Relaxed structures from a DFT study of B on Al's site next to C on N's site in AlN (P63mc)

They can include metastable forms and reference structures, such as a clean host or a free molecule. Learned potentials proposed many of the starting structures, and made any amorphous part.

A periodic cell (Al149BCN149, charge +2, net moment 1 μB), relaxed in DD-r2SCAN (23.6% exact exchange):
300
Lattice="15.468 0 0 -7.734 13.3956 0 0 0 14.8518" pbc="T T T"
Al -0.02 1.79 0.007
Al 3.072 1.793 0
Al 4.623 4.48 0
Al 9.276 7.149 0.003
Al 3.08 7.159 0.007
Al 6.172 7.16 0.013
Al -4.647 9.825 0.003
Al 7.717 9.833 0.037
Al -6.209 12.507 0.013
Al 4.589 9.801 0.164
Al 6.181 12.558 0.164
C 3.936 12.016 0.414
N 3.315 12.374 1.778
N 9.31 1.745 1.864
N -0.004 1.783 1.895
N 3.092 1.787 1.889
N 6.193 1.782 1.883
N 12.385 1.755 1.87
N 7.743 4.446 1.883
N -1.553 4.459 1.883
N 1.542 4.468 1.887
N 4.639 4.465 1.889
N 10.829 4.452 1.881
N -3.092 7.143 1.886
N 3.094 7.149 1.895
N 6.2 7.129 1.9
N 9.287 7.137 1.892
N 0.002 7.152 1.883
N -4.631 9.822 1.892
N -1.535 9.828 1.881
N 1.579 9.829 1.87
N 7.746 9.816 1.925
N -6.167 12.499 1.9
N -3.073 12.504 1.883
N 0.05 12.497 1.864
N 4.681 9.76 2.006
N 6.262 12.498 2.006
Al 10.868 0.861 2.433
Al 1.595 11.59 2.433
Al 1.553 0.893 2.482
Al 4.642 0.894 2.472
Al 7.74 0.889 2.465
Al 13.943 0.902 2.527
Al -0.001 3.576 2.474
Al 3.091 3.573 2.475
Al 6.186 3.57 2.472
Al 9.291 3.553 2.463
Al 12.374 3.562 2.462
Al 1.543 6.25 2.474
Al 4.643 6.245 2.482
Al 7.749 6.231 2.477
Al 10.834 6.243 2.472
Al -1.546 6.25 2.468
Al -3.083 8.928 2.472
Al 0.008 8.935 2.462
Al 3.096 8.907 2.527
Al 6.235 8.882 2.539
Al 9.303 8.917 2.487
Al -4.616 11.607 2.477
Al -1.526 11.61 2.463
Al 7.8 11.592 2.539
Al 4.774 11.532 2.586
N 10.843 0.847 4.327
N 7.741 0.889 4.348
N 1.594 11.619 4.327
N 1.551 0.891 4.371
N 4.644 0.892 4.361
N 13.931 0.889 4.404
N 0.001 3.57 4.363
N 3.094 3.572 4.365
N 6.19 3.569 4.361
N 9.29 3.554 4.351
N 12.377 3.557 4.352
N -1.542 6.248 4.359
N 4.644 6.248 4.371
N 7.744 6.238 4.366
N 10.835 6.242 4.362
N 1.549 6.251 4.363
N -3.082 8.928 4.362
N 0.014 8.936 4.352
N 3.102 8.924 4.404
N 6.21 8.913 4.419
N 9.297 8.921 4.375
N -4.624 11.607 4.366
N -1.527 11.61 4.351
N 4.676 11.589 4.441
N 7.76 11.599 4.419
Al 6.189 1.785 4.941
Al 9.29 1.771 4.926
Al 12.377 1.781 4.946
Al -1.546 4.463 4.945
Al 7.741 4.452 4.944
Al 10.832 4.458 4.941
Al -3.089 7.141 4.946
Al 0.002 7.144 4.945
Al -1.539 9.823 4.941
Al 1.552 9.823 4.946
Al -3.079 12.503 4.944
Al 0.017 12.502 4.926
Al 0.016 1.794 4.963
Al 3.099 1.787 4.951
Al 1.547 4.465 4.95
Al 4.642 4.459 4.951
Al 3.095 7.127 4.963
Al 6.199 7.117 4.968
Al 9.29 7.133 4.954
Al -4.626 9.82 4.954
Al 4.658 9.796 5.001
Al 7.762 9.807 4.982
Al -6.158 12.506 4.968
Al 3.122 12.486 4.984
Al 6.22 12.5 5.001
N 0.006 1.791 6.849
N 3.093 1.788 6.843
N 6.186 1.786 6.832
N 9.283 1.782 6.817
N 12.369 1.788 6.833
N -1.549 4.464 6.838
N 1.544 4.466 6.842
N 4.638 4.464 6.843
N 7.734 4.46 6.835
N 10.828 4.463 6.833
N -3.093 7.144 6.838
N -0.001 7.146 6.838
N 3.092 7.136 6.849
N 9.282 7.14 6.845
N -4.636 9.824 6.845
N -1.545 9.824 6.833
N 1.543 9.826 6.833
N -3.089 12.504 6.835
N 0.004 12.502 6.817
N 6.189 7.13 6.853
N 4.645 9.821 6.902
N 7.746 9.816 6.863
N -6.174 12.508 6.853
N 3.104 12.496 6.886
N 6.192 12.499 6.902
Al 1.552 0.897 7.435
Al 4.639 0.894 7.42
Al 7.73 0.895 7.403
Al 10.824 0.914 7.412
Al 13.925 0.915 7.418
Al -0.001 3.579 7.428
Al 3.091 3.573 7.426
Al 6.185 3.572 7.42
Al 9.279 3.574 7.411
Al 12.372 3.58 7.421
Al 1.54 6.248 7.428
Al 4.639 6.244 7.435
Al 7.74 6.242 7.43
Al 10.83 6.25 7.423
Al -1.549 6.252 7.422
Al -3.091 8.929 7.423
Al -0.008 8.928 7.421
Al 3.076 8.915 7.418
Al 6.21 8.909 7.429
Al 9.294 8.922 7.437
Al -4.63 11.609 7.43
Al -1.549 11.609 7.411
Al 1.527 11.602 7.412
Al 7.764 11.6 7.429
Al 4.65 11.604 7.464
N 1.537 0.895 9.329
N 4.629 0.896 9.312
N 7.721 0.9 9.297
N 10.812 0.927 9.298
N 13.916 0.923 9.309
N -0.007 3.581 9.321
N 3.084 3.577 9.32
N 6.178 3.58 9.312
N 9.271 3.584 9.304
N 12.367 3.578 9.315
N -1.553 6.254 9.316
N 1.535 6.253 9.321
N 4.634 6.259 9.329
N 7.732 6.252 9.323
N 10.824 6.254 9.316
N -3.098 8.932 9.316
N -0.009 8.933 9.315
N 3.065 8.919 9.309
N 6.203 8.915 9.317
N 9.281 8.93 9.329
N -4.643 11.61 9.323
N -1.562 11.612 9.304
N 1.51 11.606 9.298
N 7.755 11.603 9.317
N 4.636 11.612 9.463
Al 4.636 9.727 9.839
Al 3.005 12.554 9.806
Al 6.268 12.554 9.839
Al 0.001 1.806 9.907
Al 3.086 1.793 9.902
Al 6.169 1.796 9.887
Al 9.251 1.812 9.878
Al 12.366 1.804 9.894
Al -1.555 4.473 9.902
Al 1.539 4.47 9.904
Al 4.63 4.468 9.902
Al 7.724 4.47 9.898
Al 10.818 4.473 9.895
Al -3.099 7.147 9.899
Al -0.011 7.147 9.902
Al 3.077 7.133 9.907
Al 6.19 7.133 9.914
Al 9.28 7.144 9.906
Al -4.641 9.824 9.906
Al -1.558 9.827 9.895
Al 1.526 9.821 9.894
Al 7.741 9.819 9.913
Al -6.176 12.506 9.914
Al -3.103 12.509 9.898
Al -0.037 12.515 9.878
Al 4.622 11.62 11.664
N 3.052 12.526 11.713
N -0.026 1.786 11.802
N 3.071 1.793 11.795
N 6.16 1.802 11.778
N 9.251 1.799 11.769
N 12.348 1.777 11.797
N -1.564 4.466 11.797
N 1.531 4.474 11.797
N 4.623 4.481 11.795
N 7.718 4.477 11.792
N 10.814 4.468 11.788
N -3.103 7.149 11.791
N -0.01 7.159 11.797
N 3.08 7.166 11.802
N 6.175 7.167 11.811
N 9.271 7.152 11.799
N -4.652 9.828 11.799
N -1.556 9.834 11.788
N 4.627 9.812 11.758
N 7.714 9.835 11.81
N 1.541 9.85 11.797
N -6.213 12.502 11.811
N -3.112 12.51 11.792
N -0.026 12.522 11.769
N 6.19 12.52 11.758
Al 10.785 0.902 12.308
Al 1.518 11.642 12.308
Al 1.53 0.898 12.382
Al 4.618 0.903 12.371
Al 7.696 0.914 12.353
Al 13.9 0.894 12.379
Al -0.015 3.578 12.378
Al 3.078 3.581 12.378
Al 6.168 3.586 12.371
Al 9.262 3.586 12.364
Al 12.356 3.575 12.372
Al -1.558 6.257 12.375
Al 1.534 6.26 12.378
Al 4.627 6.263 12.382
Al 7.724 6.262 12.38
Al 10.819 6.257 12.374
Al -3.103 8.935 12.374
Al -0.012 8.944 12.372
Al 3.082 8.948 12.379
Al 9.27 8.936 12.384
Al 6.172 8.95 12.399
Al -4.655 11.612 12.38
Al -1.568 11.618 12.364
Al 7.709 11.613 12.399
N 10.7 0.749 14.22
N 7.682 0.923 14.244
N 1.608 11.792 14.22
N 1.518 0.892 14.275
N 4.615 0.9 14.262
N 13.877 0.857 14.273
N 12.341 3.523 14.264
N -0.02 3.568 14.268
N 3.077 3.581 14.268
N 6.168 3.59 14.262
N 9.27 3.562 14.258
N 10.82 6.249 14.266
N -1.552 6.254 14.267
N 1.54 6.27 14.268
N 4.626 6.276 14.275
N 7.718 6.27 14.272
N -3.095 8.937 14.266
N 9.256 8.944 14.278
N 0.026 8.983 14.264
N 3.102 8.986 14.273
N 6.127 9.002 14.302
N -4.665 11.613 14.272
N -1.544 11.624 14.258
N 7.642 11.625 14.302
B 2.79 12.678 14.48
Al 12.325 1.728 14.838
Al 6.148 1.809 14.845
Al 9.215 1.785 14.832
Al -1.568 4.456 14.847
Al 7.719 4.473 14.846
Al 10.814 4.461 14.846
Al -0.003 7.167 14.847
Al -1.55 9.837 14.846
Al 1.572 9.894 14.838
Al -3.108 12.511 14.846
Al -0.032 12.559 14.832
Al 1.531 4.474 14.85
Al -3.1 7.147 14.85

A periodic cell (Al149BCN149, net moment 1 μB), relaxed in DD-r2SCAN (23.6% exact exchange):
300
Lattice="15.468 0 0 -7.734 13.3956 0 0 0 14.8518" pbc="T T T"
Al 9.278 1.746 0.013
Al 12.348 1.73 0.004
Al 0.006 1.802 0
Al 3.093 1.786 0
Al 6.181 1.789 0.004
Al 1.542 4.466 0.001
Al 4.639 4.464 0.001
Al 7.737 4.455 0
Al 10.823 4.455 0.003
Al -3.095 7.145 0.001
Al 3.083 7.128 0.004
Al 6.183 7.143 0
Al 9.279 7.144 0
Al -4.642 9.824 0
Al -1.539 9.832 0.004
Al 4.585 9.795 0.004
Al 1.585 9.871 0.008
Al -3.083 12.504 0
Al 0.034 12.525 0.013
B 3.046 12.526 0.067
N 3.064 12.518 1.723
N -0.002 1.788 1.89
N 3.089 1.786 1.891
N 6.178 1.79 1.895
N 9.265 1.791 1.897
N 12.37 1.783 1.888
N -1.552 4.464 1.889
N 1.542 4.465 1.893
N 4.637 4.465 1.893
N 7.731 4.466 1.891
N 10.823 4.465 1.893
N -3.097 7.145 1.892
N -0.003 7.147 1.89
N 3.088 7.138 1.894
N 6.184 7.143 1.891
N 9.278 7.145 1.891
N -4.644 9.824 1.89
N -1.55 9.826 1.893
N 1.548 9.826 1.892
N 4.631 9.808 1.896
N 7.728 9.823 1.887
N -6.194 12.502 1.887
N -3.098 12.503 1.891
N -0.012 12.511 1.897
N 6.178 12.506 1.864
Al 10.815 0.882 2.425
Al 1.549 11.622 2.427
Al 4.608 11.619 2.398
Al 1.543 0.893 2.474
Al 4.635 0.893 2.477
Al 7.724 0.898 2.48
Al 13.916 0.896 2.467
Al -0.005 3.573 2.476
Al 3.09 3.572 2.476
Al 6.184 3.574 2.478
Al 9.276 3.573 2.476
Al 12.369 3.569 2.47
Al 1.541 6.25 2.478
Al -1.549 6.252 2.472
Al 4.637 6.25 2.477
Al 7.731 6.251 2.475
Al 10.825 6.251 2.476
Al -3.096 8.932 2.475
Al -0.001 8.935 2.472
Al 3.085 8.923 2.479
Al 6.183 8.93 2.473
Al 9.277 8.932 2.473
Al -4.645 11.61 2.473
Al -1.551 11.612 2.476
Al 7.723 11.609 2.463
N 10.823 0.881 4.332
N 1.554 11.618 4.333
N 4.623 11.618 4.315
N 1.544 0.893 4.365
N 4.637 0.893 4.369
N 7.728 0.895 4.368
N 13.919 0.892 4.356
N -0.004 3.572 4.367
N 3.091 3.572 4.368
N 6.185 3.573 4.369
N 9.279 3.572 4.367
N 12.371 3.571 4.362
N -1.549 6.251 4.366
N 1.543 6.251 4.369
N 4.638 6.252 4.369
N 7.732 6.251 4.367
N 10.826 6.251 4.368
N -3.095 8.931 4.367
N -0.002 8.933 4.364
N 3.089 8.928 4.366
N 6.184 8.932 4.364
N 9.278 8.931 4.365
N -4.644 11.61 4.365
N -1.549 11.61 4.367
N 7.726 11.611 4.356
Al -0.004 1.785 4.947
Al 9.282 1.782 4.938
Al 12.366 1.781 4.933
Al -1.552 4.465 4.95
Al -4.642 9.824 4.949
Al 1.546 9.831 4.937
Al 4.634 9.833 4.929
Al 7.731 9.825 4.945
Al -6.193 12.502 4.946
Al 0.003 12.503 4.938
Al 3.091 12.503 4.941
Al 6.174 12.501 4.929
Al 3.091 1.786 4.951
Al 6.184 1.787 4.954
Al 1.543 4.465 4.951
Al 4.638 4.466 4.952
Al 7.733 4.465 4.953
Al 10.826 4.464 4.95
Al -3.095 7.145 4.951
Al -0.003 7.147 4.951
Al 3.091 7.145 4.953
Al 6.185 7.146 4.95
Al 9.279 7.145 4.95
Al -1.548 9.825 4.951
Al -3.095 12.502 4.951
N -0.003 1.785 6.84
N 3.093 1.786 6.842
N 6.188 1.785 6.846
N 9.283 1.783 6.833
N 12.37 1.784 6.829
N -1.55 4.465 6.842
N 1.545 4.466 6.843
N 4.64 4.465 6.843
N 7.735 4.464 6.845
N 10.827 4.464 6.843
N -3.094 7.145 6.843
N -0.002 7.147 6.844
N 3.092 7.147 6.845
N 6.187 7.145 6.842
N 9.28 7.144 6.842
N -4.641 9.824 6.842
N -1.546 9.825 6.844
N 1.546 9.828 6.833
N 4.639 9.829 6.829
N 7.733 9.824 6.838
N -6.189 12.502 6.838
N -3.092 12.502 6.843
N 0.004 12.502 6.834
N 3.095 12.502 6.833
N 6.182 12.501 6.828
Al 1.545 0.893 7.422
Al 4.64 0.893 7.427
Al 7.738 0.891 7.426
Al 10.827 0.893 7.421
Al 13.915 0.893 7.418
Al -0.003 3.573 7.424
Al 3.092 3.573 7.426
Al 6.187 3.572 7.428
Al 9.281 3.567 7.427
Al 12.372 3.568 7.425
Al -1.548 6.252 7.428
Al 1.545 6.253 7.426
Al 4.64 6.252 7.426
Al 7.734 6.251 7.427
Al 10.827 6.25 7.426
Al -3.093 8.931 7.427
Al 0.003 8.934 7.427
Al 3.092 8.936 7.421
Al 6.184 8.933 7.419
Al 9.28 8.931 7.424
Al -4.64 11.61 7.425
Al -1.542 11.612 7.427
Al 1.547 11.61 7.423
Al 4.64 11.61 7.42
Al 7.732 11.61 7.418
N 1.547 0.893 9.314
N 4.642 0.893 9.318
N 7.74 0.89 9.323
N 10.829 0.89 9.311
N 13.917 0.895 9.316
N -0.001 3.574 9.316
N 3.093 3.573 9.317
N 6.188 3.571 9.319
N 9.282 3.564 9.322
N 12.374 3.565 9.321
N 7.735 6.249 9.319
N 10.828 6.249 9.319
N -1.546 6.252 9.321
N 1.546 6.254 9.318
N 4.641 6.252 9.317
N -3.09 8.931 9.319
N 0.007 8.936 9.323
N 3.094 8.937 9.32
N 6.186 8.931 9.315
N 9.282 8.93 9.317
N -4.636 11.61 9.317
N -1.538 11.613 9.322
N 1.552 11.611 9.313
N 4.646 11.609 9.315
N 7.736 11.61 9.312
Al 0.001 1.788 9.895
Al 3.095 1.787 9.9
Al 6.191 1.784 9.902
Al 9.289 1.779 9.916
Al 12.367 1.78 9.914
Al -1.549 4.464 9.904
Al 1.547 4.467 9.9
Al 4.641 4.465 9.901
Al 7.737 4.461 9.904
Al 10.828 4.462 9.904
Al -3.093 7.145 9.903
Al 0.001 7.148 9.905
Al 3.094 7.146 9.899
Al 6.188 7.144 9.901
Al 9.282 7.143 9.902
Al -4.638 9.823 9.901
Al -1.543 9.826 9.905
Al 1.55 9.834 9.916
Al 4.643 9.824 9.901
Al 7.735 9.823 9.898
Al -6.183 12.503 9.898
Al -3.088 12.503 9.903
Al 0.012 12.5 9.916
Al 3.097 12.503 9.892
Al 6.193 12.505 9.893
N 0.003 1.79 11.785
N 3.096 1.787 11.791
N 6.192 1.784 11.792
N 9.297 1.769 11.813
N 12.359 1.771 11.813
N -1.552 4.462 11.797
N 1.547 4.467 11.79
N 4.641 4.465 11.792
N 7.739 4.459 11.796
N 10.827 4.462 11.795
N -3.094 7.145 11.794
N 3.094 7.147 11.788
N 6.188 7.144 11.794
N 9.281 7.143 11.794
N 0.001 7.152 11.798
N -4.638 9.824 11.793
N -1.543 9.826 11.796
N 1.555 9.847 11.816
N 4.646 9.831 11.805
N 7.735 9.823 11.791
N -6.181 12.504 11.79
N -3.083 12.502 11.796
N 0.026 12.498 11.814
N 3.113 12.495 11.78
N 6.2 12.508 11.791
Al 4.655 11.624 12.343
Al 10.827 0.847 12.437
Al 1.549 0.896 12.374
Al 4.643 0.894 12.377
Al 7.736 0.893 12.387
Al 13.926 0.905 12.375
Al 0 3.575 12.375
Al 3.093 3.573 12.376
Al 6.188 3.57 12.378
Al 9.286 3.56 12.383
Al 12.368 3.562 12.384
Al 7.736 6.247 12.377
Al 10.828 6.248 12.378
Al -1.547 6.252 12.379
Al 1.547 6.253 12.377
Al 4.639 6.251 12.377
Al -3.09 8.932 12.378
Al 0.008 8.943 12.385
Al 3.091 8.928 12.384
Al 6.19 8.929 12.382
Al 9.282 8.93 12.377
Al -4.633 11.61 12.376
Al -1.531 11.612 12.383
Al 1.591 11.634 12.434
Al 7.744 11.608 12.371
N 10.792 0.729 14.35
N 1.546 0.896 14.265
N 4.638 0.894 14.268
N 7.719 0.901 14.272
N 13.937 0.931 14.256
N 9.287 3.545 14.273
N 12.356 3.539 14.274
N -0.001 3.58 14.265
N 3.091 3.573 14.268
N 6.185 3.573 14.268
N 1.539 6.246 14.266
N 4.637 6.248 14.268
N 7.733 6.247 14.268
N 10.826 6.246 14.27
N -1.548 6.252 14.27
N -3.089 8.934 14.27
N 3.069 8.894 14.264
N 6.169 8.937 14.27
N 9.274 8.934 14.268
N 0.021 8.962 14.275
N -4.637 11.612 14.267
N -1.518 11.617 14.274
N 7.719 11.617 14.26
N 1.675 11.721 14.348
C 4.394 11.727 14.412
Al -1.558 4.455 14.849
Al -6.189 12.505 14.848
Al 6.183 12.558 14.818
Al 0.004 7.158 14.85
Al 7.719 9.829 14.85

A periodic cell (Al149BCN149, charge -1), relaxed in DD-r2SCAN (23.6% exact exchange):
300
Lattice="15.468 0 0 -7.734 13.3956 0 0 0 14.8518" pbc="T T T"
Al 9.295 1.732 0.007
Al 12.358 1.732 0.007
Al 0.004 1.785 0.003
Al 3.092 1.783 0.001
Al 6.181 1.785 0.003
Al -1.554 4.456 -0.001
Al 1.544 4.465 0.001
Al 4.64 4.465 0.001
Al 7.738 4.456 -0.001
Al -3.094 7.142 0
Al 3.092 7.142 0.003
Al 9.279 7.142 0
Al 0.004 7.154 0
Al 6.18 7.154 0
Al -4.642 9.824 0.001
Al -1.535 9.83 0.002
Al 7.72 9.83 0.002
Al 1.582 9.853 0.008
Al 4.602 9.853 0.008
Al 0.069 12.52 0.001
B 3.092 12.516 0.045
Al 6.115 12.52 0.001
N 3.092 12.46 1.727
N 0.01 1.788 1.896
N 3.092 1.785 1.894
N 6.174 1.788 1.896
N 9.247 1.799 1.914
N 12.406 1.799 1.914
N -1.544 4.469 1.892
N 1.546 4.465 1.894
N 4.638 4.465 1.894
N 7.729 4.469 1.892
N 10.826 4.465 1.892
N -3.095 7.145 1.892
N -0.001 7.144 1.892
N 3.092 7.137 1.894
N 6.185 7.144 1.892
N 9.279 7.145 1.892
N -4.642 9.822 1.893
N -1.547 9.822 1.893
N 1.547 9.809 1.895
N 4.638 9.809 1.895
N 7.732 9.822 1.893
N -6.19 12.501 1.89
N -3.093 12.501 1.891
N 0.001 12.505 1.891
N 6.183 12.505 1.891
Al 10.826 0.868 2.336
Al 1.565 11.611 2.419
Al 4.619 11.611 2.419
Al 1.547 0.891 2.477
Al 4.637 0.891 2.477
Al 7.726 0.895 2.475
Al 13.927 0.895 2.475
Al -0.002 3.571 2.475
Al 3.092 3.571 2.476
Al 6.186 3.571 2.475
Al 9.277 3.57 2.473
Al 12.376 3.57 2.473
Al 1.545 6.25 2.477
Al 4.64 6.25 2.477
Al 10.826 6.248 2.472
Al -1.547 6.251 2.474
Al 7.732 6.251 2.474
Al -3.094 8.931 2.475
Al 0.001 8.93 2.473
Al 3.092 8.924 2.475
Al 6.184 8.93 2.473
Al 9.278 8.931 2.475
Al -4.642 11.61 2.472
Al -1.54 11.611 2.468
Al 7.725 11.611 2.468
N 10.826 0.875 4.296
N 1.554 11.611 4.33
N 4.631 11.611 4.33
N 1.548 0.891 4.369
N 4.637 0.891 4.369
N 7.723 0.89 4.365
N 13.929 0.89 4.365
N -0.001 3.572 4.368
N 3.092 3.571 4.369
N 6.185 3.572 4.368
N 9.28 3.577 4.366
N 12.373 3.578 4.366
N -1.547 6.252 4.367
N 1.545 6.25 4.37
N 4.639 6.25 4.37
N 7.732 6.252 4.367
N 10.826 6.254 4.366
N -3.095 8.931 4.368
N -0.002 8.93 4.366
N 3.092 8.925 4.365
N 6.187 8.93 4.366
N 9.28 8.931 4.368
N -4.642 11.609 4.366
N -1.548 11.607 4.362
N 7.733 11.607 4.362
Al 9.29 1.775 4.909
Al 12.362 1.775 4.909
Al -1.55 4.464 4.949
Al 7.734 4.464 4.949
Al 10.826 4.465 4.946
Al -1.547 9.824 4.949
Al 1.548 9.829 4.933
Al 4.636 9.829 4.933
Al 7.731 9.824 4.949
Al -6.191 12.5 4.95
Al -3.092 12.5 4.95
Al 0.006 12.499 4.93
Al 3.092 12.508 4.922
Al 6.179 12.499 4.93
Al -0.002 1.784 4.951
Al 3.092 1.784 4.953
Al 6.186 1.784 4.951
Al 1.545 4.464 4.952
Al 4.64 4.464 4.952
Al -3.095 7.144 4.95
Al -0.001 7.146 4.952
Al 3.092 7.144 4.953
Al 6.186 7.146 4.952
Al 9.279 7.144 4.95
Al -4.642 9.824 4.951
N -0.001 1.786 6.842
N 3.092 1.785 6.845
N 6.186 1.785 6.842
N 9.282 1.783 6.813
N 12.37 1.783 6.813
N -1.547 4.466 6.841
N 1.546 4.465 6.844
N 4.639 4.465 6.844
N 7.732 4.466 6.841
N 10.826 4.467 6.838
N -3.095 7.145 6.843
N -0.001 7.146 6.844
N 3.092 7.145 6.845
N 6.186 7.146 6.844
N 9.279 7.145 6.843
N -4.642 9.824 6.844
N -1.547 9.824 6.843
N 1.546 9.824 6.828
N 4.638 9.824 6.828
N 7.732 9.824 6.843
N -6.19 12.501 6.843
N -3.094 12.501 6.843
N 0 12.499 6.825
N 3.092 12.502 6.818
N 6.184 12.499 6.825
Al 1.544 0.892 7.428
Al 4.641 0.892 7.428
Al 7.74 0.89 7.413
Al 10.826 0.893 7.405
Al 13.912 0.89 7.413
Al -0.003 3.571 7.427
Al 3.092 3.571 7.428
Al 6.187 3.571 7.426
Al 9.281 3.565 7.414
Al 12.372 3.565 7.414
Al 10.826 6.249 7.427
Al -1.548 6.251 7.428
Al 1.545 6.252 7.428
Al 4.639 6.252 7.428
Al 7.733 6.251 7.428
Al -3.093 8.931 7.428
Al 0.003 8.934 7.426
Al 3.092 8.936 7.424
Al 6.181 8.934 7.426
Al 9.278 8.931 7.428
Al -4.642 11.61 7.429
Al -1.542 11.612 7.426
Al 1.547 11.611 7.412
Al 4.638 11.611 7.412
Al 7.726 11.612 7.426
N 1.545 0.892 9.319
N 4.64 0.892 9.319
N 7.737 0.889 9.308
N 10.826 0.894 9.289
N 13.916 0.889 9.308
N -0.002 3.572 9.317
N 3.092 3.572 9.319
N 6.187 3.572 9.317
N 9.28 3.57 9.306
N 12.373 3.57 9.306
N -1.547 6.252 9.32
N 1.546 6.252 9.319
N 4.639 6.252 9.319
N 7.732 6.252 9.319
N 10.826 6.252 9.318
N -3.093 8.932 9.32
N 0.004 8.934 9.32
N 3.092 8.936 9.32
N 6.181 8.934 9.32
N 9.278 8.932 9.32
N -4.642 11.611 9.322
N -1.542 11.613 9.321
N 1.544 11.609 9.297
N 4.641 11.609 9.296
N 7.726 11.613 9.321
Al -0.009 1.783 9.9
Al 3.092 1.785 9.903
Al 6.193 1.783 9.9
Al 9.288 1.781 9.903
Al 12.365 1.781 9.903
Al -1.553 4.462 9.902
Al 1.544 4.465 9.903
Al 4.641 4.465 9.903
Al 7.737 4.461 9.902
Al 10.826 4.459 9.899
Al -3.095 7.144 9.904
Al 0 7.148 9.905
Al 3.092 7.15 9.903
Al 6.185 7.148 9.905
Al 9.279 7.144 9.904
Al -4.642 9.824 9.905
Al -1.544 9.826 9.906
Al 1.549 9.837 9.914
Al 4.636 9.837 9.914
Al 7.729 9.826 9.905
Al -6.193 12.502 9.907
Al -3.09 12.502 9.907
Al 0.013 12.502 9.913
Al 3.092 12.504 9.881
Al 6.172 12.502 9.913
N 3.092 12.494 11.736
N -0.004 1.784 11.789
N 3.092 1.785 11.793
N 6.188 1.784 11.789
N 9.284 1.784 11.781
N 12.369 1.784 11.781
N -1.55 4.465 11.793
N 1.545 4.466 11.794
N 4.639 4.466 11.793
N 7.735 4.465 11.793
N 10.826 4.464 11.79
N -3.095 7.146 11.795
N 3.092 7.148 11.793
N 9.28 7.146 11.795
N 0 7.15 11.797
N 6.184 7.15 11.797
N -4.642 9.824 11.796
N -1.545 9.826 11.796
N 1.55 9.841 11.809
N 4.635 9.841 11.809
N 7.73 9.826 11.796
N -6.195 12.5 11.799
N -3.089 12.5 11.799
N 0.021 12.499 11.81
N 6.164 12.499 11.81
Al 10.826 0.85 12.439
Al 1.541 0.894 12.379
Al 4.643 0.894 12.379
Al 7.746 0.897 12.389
Al 13.907 0.897 12.389
Al -0.005 3.569 12.378
Al 3.092 3.571 12.379
Al 6.189 3.569 12.378
Al 9.284 3.556 12.382
Al 12.368 3.556 12.382
Al 10.826 6.245 12.379
Al -1.547 6.25 12.379
Al 1.546 6.253 12.379
Al 4.638 6.253 12.379
Al 7.732 6.25 12.379
Al -3.092 8.932 12.38
Al 0.008 8.942 12.384
Al 3.092 8.936 12.385
Al 6.177 8.942 12.384
Al 9.276 8.932 12.38
Al -4.642 11.611 12.381
Al -1.53 11.614 12.386
Al 1.596 11.639 12.429
Al 4.589 11.639 12.429
Al 7.714 11.614 12.386
N 1.551 0.892 14.268
N 4.634 0.892 14.268
N 7.7 0.899 14.27
N 13.952 0.899 14.27
N 0.002 3.574 14.268
N 3.092 3.572 14.27
N 6.182 3.574 14.268
N 9.278 3.558 14.27
N 12.374 3.558 14.27
N 10.826 6.246 14.271
N -1.544 6.254 14.27
N 1.546 6.251 14.269
N 4.638 6.251 14.269
N 7.728 6.254 14.27
N -3.089 8.934 14.271
N 0.018 8.95 14.274
N 3.092 8.916 14.27
N 6.166 8.95 14.273
N 9.274 8.934 14.271
N -4.642 11.611 14.272
N -1.511 11.615 14.275
N 7.696 11.615 14.275
N 1.695 11.663 14.339
N 4.49 11.663 14.339
C 10.826 0.661 14.377
Al -6.205 12.502 14.85
Al -3.078 12.502 14.85
Al 10.826 4.444 14.85
